Relaxed structures from a DFT study of these cases:
- an O vacancy with added H near the interface of orthorhombic Hf0.5Zr0.5O2(100) on amorphous SiO2
- an O vacancy near the interface of orthorhombic Hf0.5Zr0.5O2(100) on amorphous SiO2

They can include metastable forms and reference structures, such as a clean host or a free molecule. Learned potentials proposed many of the starting structures, and made any amorphous part.

A periodic cell (Hf25O174Si37Zr25), relaxed in r2SCAN:
261
Lattice="11.3069 0 0 0.0483 11.343 0 0 0 25.8547" pbc="T T T"
O 9.67 7.97 0.008
O 11.19 10.246 0.019
O 6.723 1.034 0.156
O 2.854 5.987 0.176
O 4.932 7.631 0.236
O 9.299 1.847 0.278
O 0.326 6.755 0.319
O 7.249 8.814 0.251
O 4.859 4.083 0.406
O 2.439 10.905 0.372
Zr 2.417 1.819 0.945
Zr 9.106 4.091 0.945
Hf 1.076 4.944 0.95
Hf 3.545 9.292 1.088
Zr 11.286 8.585 1.186
Zr 4.636 5.814 1.296
Zr 6.83 10.667 1.281
Hf 10.464 0.583 1.434
Hf 5.904 2.748 1.36
Hf 8.219 7.372 1.401
O 8.797 10.707 1.737
O 4.247 1.556 1.771
O 10.911 3.645 1.822
O 6.59 6.16 1.852
O 1.849 8.419 1.885
O 7.69 3.285 2.425
O 2.026 3.384 2.431
O 5.315 10.057 2.417
O 0.939 1.057 2.46
O 8.897 5.577 2.572
O 9.908 7.896 2.556
O 6.487 0.989 2.739
O 3.217 5.559 2.676
O 4.152 7.894 2.663
O 11.031 10.209 2.691
O 0.702 6.085 2.927
O 5.29 3.984 3.006
O 7.478 8.651 2.964
O 3.003 10.684 3.032
O 9.786 1.579 3.11
Zr 4.602 0.479 3.627
Zr 0.269 2.81 3.623
Zr 7.062 5.079 3.647
Zr 2.415 7.307 3.628
Zr 9.264 9.666 3.725
Hf 7.953 1.777 4.022
Hf 3.429 4.043 4.02
Hf 10.31 6.267 4.01
Hf 5.641 8.565 3.973
Hf 1.25 10.852 3.994
O 3.482 1.944 4.457
O 10.335 4.197 4.506
O 5.823 6.504 4.458
O 1.228 8.768 4.507
O 8.081 11.062 4.541
O 9.567 8.059 5.043
O 5.049 10.309 5.046
O 0.502 1.249 5.056
O 7.3 3.514 5.057
O 2.752 5.781 5.122
O 1.682 3.518 5.226
O 8.476 5.783 5.195
O 6.162 1.261 5.309
O 3.924 8.051 5.254
O 10.695 10.355 5.302
O 4.676 4.207 5.712
O 0.181 6.486 5.717
O 6.955 8.786 5.682
O 2.454 11.05 5.728
O 9.159 1.955 5.77
Zr 2.323 1.762 6.308
Zr 9.121 4.032 6.29
Zr 4.573 6.318 6.277
Zr 0.039 8.612 6.305
Zr 6.842 10.872 6.296
Hf 1.379 5.1 6.639
Hf 8.128 7.377 6.565
Hf 3.611 9.646 6.622
Hf 10.36 0.579 6.669
Hf 5.862 2.831 6.659
O 6.437 6.154 7.072
O 1.903 8.504 7.139
O 4.16 1.671 7.197
O 10.966 3.943 7.159
O 8.648 10.797 7.231
O 9.883 7.896 7.615
O 0.831 1.093 7.654
O 7.63 3.407 7.719
O 3.161 5.619 7.689
O 5.357 10.203 7.666
O 8.802 5.632 7.804
O 4.302 7.942 7.845
O 6.583 1.154 7.938
O 2.011 3.358 7.91
O 10.975 10.194 7.915
O 0.786 6.217 8.346
O 7.496 8.403 8.312
O 9.75 1.766 8.427
O 5.256 3.93 8.414
O 3.018 10.715 8.404
Zr 0.2 2.838 8.941
Zr 6.945 5.191 8.865
Zr 2.519 7.421 8.873
Zr 4.811 0.531 9.001
Zr 8.999 9.715 8.989
Hf 10.249 6.372 9.111
Hf 1.171 10.768 9.216
Hf 7.929 1.935 9.347
Hf 3.443 3.994 9.313
Hf 5.703 8.769 9.273
O 5.782 6.612 9.704
O 1.224 8.721 9.722
O 10.313 4.282 9.808
O 3.514 1.949 9.93
O 8.503 0.069 10.224
O 0.475 1.177 10.215
O 2.748 5.792 10.243
O 9.666 8.076 10.155
O 8.444 5.893 10.328
O 7.338 3.67 10.435
O 3.922 8.136 10.479
O 4.865 10.386 10.548
O 6.122 1.486 10.556
O 1.608 3.509 10.591
O 10.755 10.281 10.562
O 7.162 8.989 10.882
O 4.686 4.312 11.04
O 11.273 6.474 11.039
O 2.289 10.918 11.113
O 9.169 2.189 11.328
Zr 4.486 6.4 11.416
Zr 6.712 11 11.44
Zr 2.24 1.567 11.496
Zr 9.114 4.25 11.506
Hf 8.283 7.468 11.575
Zr 0.196 8.578 11.59
Hf 10.124 0.439 11.719
Hf 1.281 5.24 11.798
Hf 5.934 3.102 12.144
Hf 3.529 9.6 12.148
O 6.459 6.539 12.16
O 1.992 8.286 12.265
O 10.922 3.992 12.497
O 0.352 1.489 12.742
O 3.02 5.89 12.802
O 9.621 8.468 12.78
O 8.597 10.852 12.838
O 3.688 1.217 12.856
O 8.862 5.923 12.956
O 0.194 10.21 12.969
O 6.259 1.357 13.123
O 5.285 10.486 13.101
O 7.469 3.961 13.242
O 4.677 7.851 13.174
O 1.953 3.405 13.261
Si 0.36 2.932 13.445
Si 6.16 7.394 13.544
O 7.288 8.571 13.522
O 4.622 3.637 13.636
Si 4.928 0.612 13.743
O 0.757 5.972 13.664
Si 8.688 9.459 13.678
O 2.877 10.135 14.018
Si 7.904 5.29 14.128
Si 2.216 6.298 14.228
O 0.279 9.445 14.219
Si 3.211 3.715 14.385
O 6.657 6.278 14.624
Si 1.85 9.251 14.844
O 11.096 2.887 14.907
O 2.334 7.699 14.981
O 2.853 5.105 15.147
O 8.867 9.689 15.235
O 4.828 0.845 15.365
O 2.901 2.532 15.459
O 8.759 5.071 15.477
O 0.299 0.46 15.936
Si 11.04 1.93 16.202
Si 4.138 1.975 16.336
O 9.586 7.438 16.392
O 1.612 9.638 16.417
O 9.476 1.77 16.573
O 5.061 3.313 16.561
Si 9.428 5.861 16.739
Si 9.149 8.979 16.664
Si 0.48 10.601 17.028
O 10.801 5.101 17.132
O 10.381 9.808 17.304
O 0.533 2.709 17.366
O 7.492 3.24 17.361
O 7.766 9.065 17.535
O 3.7 1.487 17.828
Si 6.022 3.71 17.798
Si 8.673 2.293 17.87
O 8.586 5.751 18.095
Si 11.079 3.882 18.18
O 6.066 5.278 18.234
O 0.891 11.303 18.434
O 8.05 1.024 18.64
O 9.713 3.187 18.75
Si 7.057 8.931 19.009
O 5.564 2.811 19.058
Si 7.338 5.888 19.082
O 5.434 9.047 19.215
Si 4.255 1.898 19.318
O 0.694 4.348 19.386
O 7.329 7.431 19.525
O 1.284 6.922 19.706
Si 8.44 0.153 19.945
O 7.742 10.066 19.932
Si 0.309 10.958 19.909
O 0.483 9.372 20.039
O 10.066 11.309 19.975
O 4.701 0.563 20.092
O 3.293 2.7 20.369
O 7.506 5.031 20.436
Si 1.189 5.465 20.407
O 3.029 8.802 20.426
Si 1.503 8.271 20.58
Si 4.635 8.813 20.633
O 2.662 5.139 20.949
O 0.982 0.415 21.1
O 8.039 0.998 21.236
O 5.101 4.363 21.232
Si 3.581 3.921 21.436
O 5.097 7.452 21.378
Si 4.683 0.197 21.678
Si 6.603 4.631 21.72
O 0.192 5.541 21.68
O 5.053 9.968 21.691
O 1.024 7.98 22.105
O 3.257 0.462 22.327
O 7.236 3.292 22.338
Si 7.254 1.691 22.431
Si 1.679 0.652 22.531
O 5.76 1.083 22.492
O 6.516 5.816 22.82
Si 0.439 6.646 22.846
Si 5.436 7.025 22.907
O 3.364 3.656 23.024
O 1.37 2.129 23.124
O 4.091 6.631 23.693
O 10.382 6.768 23.69
O 6.129 8.24 23.746
O 1.241 10.919 23.655
O 8.082 1.363 23.785
O 1.609 6.23 23.858
Si 2.486 2.833 24.118
Si 2.821 6.933 24.688
O 3.284 1.706 24.941
O 2.657 8.465 25.172
Si 1.14 11.085 25.248
Si 7.919 1.872 25.286
Si 10.176 6.423 25.277
Si 5.859 8.666 25.265
O 1.858 3.569 25.473
O 10.675 4.774 25.518
O 7.428 3.376 25.639
O 5.193 10.091 25.655
O 0.585 1.206 25.778
O 8.629 5.875 25.814

A periodic cell (HHf25O174Si37Zr25, charge +1), relaxed in r2SCAN:
262
Lattice="11.3069 0 0 0.0483 11.343 0 0 0 25.8547" pbc="T T T"
O 11.162 10.292 0.024
O 6.717 1.076 0.158
O 2.856 6.02 0.158
O 4.936 7.653 0.197
O 7.249 8.847 0.248
O 9.289 1.897 0.29
O 0.316 6.786 0.313
O 4.855 4.116 0.409
O 2.427 10.925 0.361
Zr 2.414 1.848 0.94
Zr 9.095 4.128 0.944
Hf 1.07 4.974 0.915
Hf 3.544 9.294 1.005
Zr 11.265 8.622 1.169
Zr 4.629 5.853 1.277
Zr 6.821 10.701 1.264
Hf 10.455 0.626 1.43
Hf 5.901 2.781 1.358
Hf 8.213 7.408 1.397
O 8.787 10.747 1.74
O 4.24 1.599 1.78
O 10.901 3.699 1.827
O 6.576 6.208 1.865
O 1.842 8.463 1.853
O 7.676 3.335 2.437
O 2.013 3.422 2.436
O 5.311 10.102 2.403
O 0.924 1.103 2.463
O 8.877 5.622 2.594
O 4.158 7.928 2.614
O 9.896 7.941 2.554
O 6.478 1.033 2.746
O 3.208 5.597 2.664
O 11.03 10.248 2.677
O 0.685 6.139 2.927
O 5.279 4.024 3.013
O 7.472 8.688 2.964
O 3 10.735 3.04
O 9.774 1.628 3.114
Zr 4.588 0.514 3.615
Zr 0.245 2.862 3.615
Zr 7.041 5.122 3.647
Zr 2.399 7.362 3.558
Zr 9.263 9.72 3.709
Hf 5.636 8.609 3.943
Hf 7.936 1.827 4.024
Hf 3.408 4.067 3.994
Hf 10.3 6.312 4.005
Hf 1.246 10.9 3.977
O 3.48 1.989 4.458
O 10.312 4.257 4.519
O 5.785 6.541 4.479
O 1.212 8.796 4.48
O 8.085 11.114 4.528
O 0.5 1.296 5.04
O 5.065 10.345 5.044
O 7.282 3.572 5.076
O 2.702 5.827 5.099
O 9.57 8.111 5.057
O 1.666 3.564 5.237
O 8.428 5.853 5.246
O 3.878 8.122 5.197
O 6.176 1.306 5.347
O 10.708 10.397 5.271
O 4.666 4.271 5.707
O 0.155 6.525 5.731
O 6.959 8.816 5.667
O 2.46 11.084 5.726
O 9.16 2.031 5.77
Zr 4.429 6.366 6.161
Zr 2.3 1.812 6.292
Zr 9.098 4.094 6.301
Zr 0.094 8.649 6.265
Zr 6.859 10.898 6.294
Hf 10.369 0.643 6.614
Hf 8.184 7.481 6.575
Hf 3.659 9.705 6.617
Hf 5.847 2.891 6.67
Hf 1.329 5.135 6.668
O 6.358 6.297 7.141
O 1.951 8.551 7.116
O 4.134 1.751 7.197
O 10.932 3.988 7.185
O 8.687 10.834 7.172
O 0.829 1.14 7.616
O 9.913 7.966 7.645
O 7.626 3.45 7.741
O 3.134 5.665 7.676
O 5.412 10.258 7.693
O 4.325 7.973 7.816
O 11.048 10.227 7.83
O 8.735 5.723 7.864
H 5.946 6.8 7.882
O 6.534 1.18 7.993
O 1.987 3.404 7.951
O 7.509 8.572 8.309
O 9.772 1.747 8.437
O 5.251 3.955 8.439
O 0.756 6.274 8.356
O 3.071 10.818 8.383
Zr 2.524 7.446 8.872
Zr 9.226 9.745 8.896
Zr 4.756 0.666 8.986
Zr 0.183 2.888 8.978
Zr 7.008 5.13 9.024
Hf 10.217 6.424 9.193
Hf 1.222 10.841 9.156
Hf 5.707 8.784 9.329
Hf 7.956 1.901 9.374
Hf 3.43 4.044 9.354
O 5.76 6.632 9.617
O 1.22 8.777 9.639
O 10.306 4.359 9.832
O 3.535 1.988 10.001
O 8.266 11.269 9.963
O 0.627 1.222 10.142
O 9.613 8.156 10.233
O 2.75 5.836 10.252
O 5.133 10.501 10.316
O 8.437 5.965 10.445
O 10.717 10.387 10.376
O 7.336 3.683 10.456
O 3.923 8.213 10.499
O 1.614 3.559 10.647
O 6.201 1.468 10.665
O 7.037 8.974 10.938
O 4.704 4.324 11.047
O 11.327 6.554 11.025
O 2.261 10.85 11.13
O 9.197 2.205 11.172
Zr 4.472 6.42 11.441
Zr 2.197 1.562 11.544
Zr 0.17 8.674 11.457
Zr 9.084 4.279 11.554
Hf 10.055 0.423 11.705
Zr 6.769 10.983 11.727
Hf 8.264 7.578 11.848
Hf 1.263 5.287 11.87
O 6.404 6.414 12.137
Hf 5.916 3.053 12.156
O 1.883 8.232 12.262
Hf 3.39 9.542 12.318
O 10.901 4.008 12.543
O 8.508 11.123 12.603
O 0.306 1.495 12.653
O 3.051 5.822 12.843
O 9.916 8.204 12.886
O 3.51 0.988 12.97
O 8.795 5.835 13.025
O 11.023 10.337 12.965
O 5.206 10.396 13.134
O 6.117 1.28 13.185
O 4.635 7.787 13.153
O 1.922 3.296 13.292
O 7.466 3.836 13.251
Si 0.312 2.889 13.453
O 7.309 8.327 13.521
O 4.547 3.431 13.596
Si 6.122 7.279 13.559
Si 4.82 0.51 13.823
O 0.838 5.882 13.783
Si 10.369 9.287 14.038
Si 7.818 5.185 14.175
O 2.715 9.888 14.16
Si 2.318 6.145 14.336
Si 3.181 3.523 14.418
O 6.485 6.062 14.607
O 0.342 8.704 14.817
O 11.051 2.703 14.9
O 9.235 9.607 15.141
O 2.918 4.907 15.196
O 2.595 7.47 15.188
Si 1.907 8.944 15.182
O 4.764 0.674 15.443
O 2.864 2.354 15.493
O 8.683 4.996 15.515
O 0.372 0.288 15.977
Si 11.069 1.759 16.217
Si 4.101 1.836 16.399
O 9.538 7.354 16.454
O 9.513 1.564 16.605
O 5.05 3.162 16.551
Si 9.239 8.945 16.642
Si 9.421 5.771 16.75
O 1.822 9.562 16.692
O 10.811 4.995 17.054
Si 0.578 10.493 17.151
O 0.552 2.614 17.337
O 7.496 3.076 17.313
O 7.814 9.15 17.437
O 10.487 9.675 17.398
Si 6.042 3.587 17.762
O 3.669 1.4 17.901
Si 8.691 2.162 17.86
Si 11.084 3.798 18.131
O 8.651 5.578 18.139
O 6.107 5.163 18.156
O 0.899 11.32 18.505
O 8.053 0.936 18.682
O 9.729 3.085 18.708
Si 7.091 8.918 18.904
Si 7.344 5.812 19.024
O 5.566 2.751 19.06
O 5.474 9.067 19.179
O 0.664 4.321 19.346
O 7.319 7.384 19.314
Si 4.258 1.852 19.364
O 1.264 6.902 19.687
O 7.805 9.955 19.919
Si 8.448 0.066 19.981
Si 0.322 10.954 19.972
O 0.543 9.376 20.096
O 10.077 11.273 20.061
O 4.72 0.538 20.155
O 3.294 2.665 20.402
O 7.477 5.056 20.438
Si 1.151 5.437 20.373
O 3.083 8.726 20.393
Si 1.548 8.235 20.572
Si 4.69 8.79 20.596
O 2.616 5.106 20.936
O 0.996 0.452 21.129
O 5.073 4.385 21.195
O 7.989 0.884 21.272
O 5.191 7.433 21.335
Si 3.567 3.919 21.429
Si 4.69 0.15 21.731
Si 6.576 4.614 21.701
O 0.162 5.525 21.659
O 5.057 9.922 21.702
O 1.092 7.931 22.105
O 7.192 3.246 22.276
O 3.263 0.415 22.385
Si 7.235 1.651 22.436
Si 1.692 0.66 22.553
O 5.753 1.026 22.576
O 6.494 5.764 22.844
Si 0.444 6.619 22.825
Si 5.46 7.015 22.879
O 3.388 3.681 23.031
O 1.399 2.141 23.145
O 4.077 6.676 23.638
O 10.39 6.785 23.678
O 6.17 8.218 23.73
O 1.209 10.934 23.665
O 8.097 1.401 23.792
O 1.594 6.188 23.866
Si 2.512 2.858 24.12
Si 2.813 6.937 24.644
O 3.308 1.743 24.966
O 2.646 8.472 25.137
Si 5.878 8.681 25.23
Si 1.118 11.117 25.249
Si 7.915 1.913 25.283
Si 10.171 6.453 25.261
O 1.864 3.592 25.475
O 10.664 4.8 25.51
O 7.419 3.415 25.646
O 5.199 10.106 25.617
O 0.579 1.242 25.785
O 8.625 5.908 25.822
O 9.662 8.001 25.85

A periodic cell (HHf25O174Si37Zr25, net moment 1 μB), relaxed in r2SCAN:
262
Lattice="11.3069 0 0 0.0483 11.343 0 0 0 25.8547" pbc="T T T"
O 9.663 8.004 0.019
O 11.165 10.281 0.023
O 6.706 1.09 0.128
O 2.857 6.013 0.157
O 4.917 7.656 0.216
O 9.285 1.881 0.28
O 0.319 6.785 0.321
O 7.235 8.838 0.288
O 4.86 4.118 0.383
O 2.425 10.925 0.354
Zr 2.412 1.851 0.942
Zr 9.099 4.129 0.944
Hf 1.073 4.971 0.927
Hf 3.529 9.303 1.026
Zr 11.277 8.619 1.19
Zr 6.814 10.727 1.245
Hf 5.895 2.787 1.347
Zr 4.63 5.839 1.284
Hf 10.453 0.618 1.43
Hf 8.219 7.404 1.425
O 8.775 10.732 1.741
O 4.246 1.591 1.759
O 10.905 3.683 1.811
O 6.579 6.208 1.846
O 1.845 8.448 1.864
O 7.679 3.322 2.417
O 2.021 3.425 2.415
O 5.306 10.081 2.364
O 0.933 1.096 2.452
O 8.883 5.617 2.584
O 4.13 7.92 2.629
O 9.91 7.937 2.584
O 6.477 1.02 2.724
O 3.205 5.596 2.665
O 11.032 10.25 2.672
O 0.692 6.119 2.933
O 5.281 4.031 2.986
O 3.006 10.72 3.018
O 9.777 1.611 3.106
O 7.478 8.642 3.052
Zr 4.583 0.511 3.615
Zr 0.268 2.86 3.613
Zr 2.394 7.327 3.62
Zr 7.045 5.124 3.655
Zr 9.271 9.717 3.728
Hf 5.582 8.584 3.892
Hf 7.939 1.825 4
Hf 3.42 4.088 4.014
Hf 10.301 6.3 4.022
Hf 1.251 10.898 3.977
O 3.477 1.996 4.426
O 5.799 6.537 4.439
O 10.33 4.234 4.498
O 1.224 8.805 4.483
O 8.045 11.084 4.533
O 0.506 1.296 5.035
O 5.117 10.345 5.017
O 7.303 3.569 5.051
O 2.744 5.83 5.13
O 9.519 8.118 5.101
O 1.677 3.571 5.216
O 8.488 5.814 5.219
O 3.942 8.108 5.24
O 6.16 1.362 5.298
O 10.711 10.4 5.257
O 4.681 4.257 5.697
O 0.175 6.531 5.715
O 2.494 11.095 5.691
O 9.14 1.984 5.751
O 6.867 8.73 5.793
Zr 2.309 1.82 6.288
Zr 9.118 4.047 6.302
Zr 4.572 6.345 6.286
Zr 0.083 8.652 6.279
Zr 6.854 11.048 6.316
H 6.237 8.678 6.531
Hf 10.374 0.632 6.629
Hf 3.638 9.697 6.613
Hf 5.849 2.921 6.674
Hf 1.367 5.14 6.671
Hf 8.245 7.317 6.664
O 10.97 3.952 7.148
O 6.458 6.212 7.096
O 1.944 8.563 7.118
O 4.159 1.732 7.163
O 8.686 10.819 7.157
O 0.849 1.113 7.61
O 5.444 10.214 7.632
O 7.63 3.435 7.731
O 3.164 5.645 7.713
O 9.951 7.929 7.685
O 8.834 5.663 7.846
O 4.327 7.983 7.841
O 11.036 10.22 7.831
O 2.01 3.391 7.936
O 6.55 1.164 7.953
O 0.774 6.256 8.349
O 7.525 8.517 8.321
O 9.769 1.761 8.409
O 5.234 3.96 8.424
O 3.081 10.816 8.368
Zr 6.944 5.225 8.928
Zr 2.533 7.436 8.878
Zr 9.203 9.74 8.901
Zr 4.745 0.657 8.966
Zr 0.19 2.885 8.96
Hf 10.248 6.424 9.226
Hf 1.226 10.828 9.156
Hf 5.713 8.709 9.325
Hf 7.945 1.946 9.37
Hf 3.421 4.057 9.366
O 1.213 8.766 9.645
O 5.693 6.616 9.695
O 10.323 4.359 9.827
O 8.271 11.287 9.948
O 3.525 1.968 9.975
O 0.623 1.216 10.132
O 2.732 5.844 10.284
O 9.622 8.168 10.258
O 5.173 10.48 10.256
O 7.302 3.717 10.441
O 8.43 5.995 10.415
O 10.717 10.394 10.369
O 6.194 1.476 10.632
O 1.616 3.559 10.639
O 3.917 8.23 10.554
O 7.049 8.965 10.941
O 11.332 6.561 11.042
O 9.184 2.216 11.137
O 4.663 4.307 11.063
O 2.268 10.839 11.122
Zr 2.19 1.566 11.53
Zr 9.05 4.294 11.512
Zr 4.462 6.42 11.468
Zr 0.16 8.687 11.458
Hf 10.039 0.435 11.681
Zr 6.763 10.983 11.686
Hf 1.255 5.279 11.879
Hf 8.265 7.575 11.853
Hf 5.919 3.067 12.124
O 6.402 6.401 12.167
O 1.859 8.239 12.299
Hf 3.373 9.531 12.324
O 10.881 4.009 12.529
O 0.287 1.499 12.643
O 8.496 11.132 12.585
O 3.026 5.822 12.87
O 9.916 8.206 12.901
O 3.488 0.984 12.975
O 8.797 5.835 13.016
O 11.008 10.352 12.962
O 6.105 1.285 13.147
O 5.197 10.399 13.102
O 4.633 7.774 13.197
O 1.911 3.299 13.284
O 7.464 3.833 13.251
Si 0.297 2.896 13.434
O 7.31 8.322 13.536
O 4.549 3.432 13.599
Si 6.126 7.272 13.58
Si 4.815 0.514 13.794
O 0.811 5.869 13.803
Si 10.361 9.303 14.034
Si 7.826 5.18 14.165
O 2.724 9.879 14.19
Si 3.177 3.522 14.405
Si 2.289 6.136 14.356
O 6.506 6.059 14.633
O 0.326 8.736 14.839
O 11.058 2.714 14.894
O 9.222 9.622 15.14
O 2.899 4.894 15.208
O 2.555 7.457 15.221
Si 1.897 8.944 15.198
O 4.776 0.675 15.421
O 2.864 2.35 15.485
O 8.705 4.989 15.504
O 0.374 0.295 15.973
Si 11.08 1.771 16.205
Si 4.105 1.828 16.378
O 5.056 3.152 16.55
O 9.529 7.362 16.458
O 9.524 1.576 16.596
Si 9.226 8.953 16.632
Si 9.423 5.774 16.738
O 1.807 9.563 16.715
O 10.817 5.012 17.065
Si 0.561 10.502 17.149
O 0.558 2.627 17.33
O 7.501 3.067 17.321
O 7.798 9.153 17.428
O 10.465 9.69 17.401
Si 6.043 3.574 17.76
O 3.676 1.39 17.886
Si 8.704 2.16 17.856
Si 11.089 3.806 18.129
O 8.644 5.571 18.125
O 6.101 5.15 18.159
O 0.811 0.003 18.501
O 8.087 0.921 18.673
O 9.737 3.087 18.708
Si 7.083 8.914 18.895
Si 7.341 5.807 19.013
O 5.572 2.733 19.058
O 5.469 9.062 19.185
O 7.312 7.379 19.297
Si 4.256 1.841 19.352
O 0.663 4.322 19.353
O 1.276 6.901 19.693
O 7.801 9.946 19.912
Si 8.449 0.054 19.982
Si 0.32 10.954 19.974
O 4.706 0.526 20.15
O 0.57 9.379 20.068
O 10.072 11.243 20.114
O 3.297 2.662 20.39
O 7.478 5.063 20.435
Si 1.152 5.437 20.38
O 3.094 8.719 20.42
Si 1.554 8.235 20.575
Si 4.701 8.788 20.611
O 2.617 5.099 20.939
O 1.004 0.451 21.124
O 5.075 4.381 21.186
O 7.963 0.88 21.256
Si 3.57 3.911 21.424
O 5.21 7.437 21.352
Si 4.687 0.152 21.73
Si 6.576 4.615 21.695
O 0.162 5.534 21.665
O 5.075 9.927 21.709
O 1.071 7.947 22.101
O 7.2 3.249 22.262
O 3.26 0.402 22.384
Si 7.229 1.655 22.429
Si 1.69 0.659 22.555
O 5.74 1.046 22.568
O 6.494 5.754 22.847
Si 0.44 6.631 22.832
Si 5.468 7.011 22.897
O 3.394 3.671 23.025
O 1.4 2.144 23.134
O 4.08 6.679 23.646
O 10.39 6.798 23.688
O 1.2 10.935 23.662
O 8.097 1.402 23.777
O 6.186 8.199 23.758
O 1.6 6.2 23.858
Si 2.511 2.857 24.119
Si 2.814 6.942 24.655
O 3.303 1.736 24.956
O 2.638 8.476 25.139
Si 1.114 11.114 25.249
Si 7.918 1.921 25.27
Si 10.172 6.459 25.275
Si 5.873 8.674 25.254
O 1.863 3.593 25.466
O 10.666 4.805 25.508
O 7.431 3.424 25.626
O 5.2 10.108 25.599
O 0.575 1.239 25.778
O 8.627 5.917 25.828
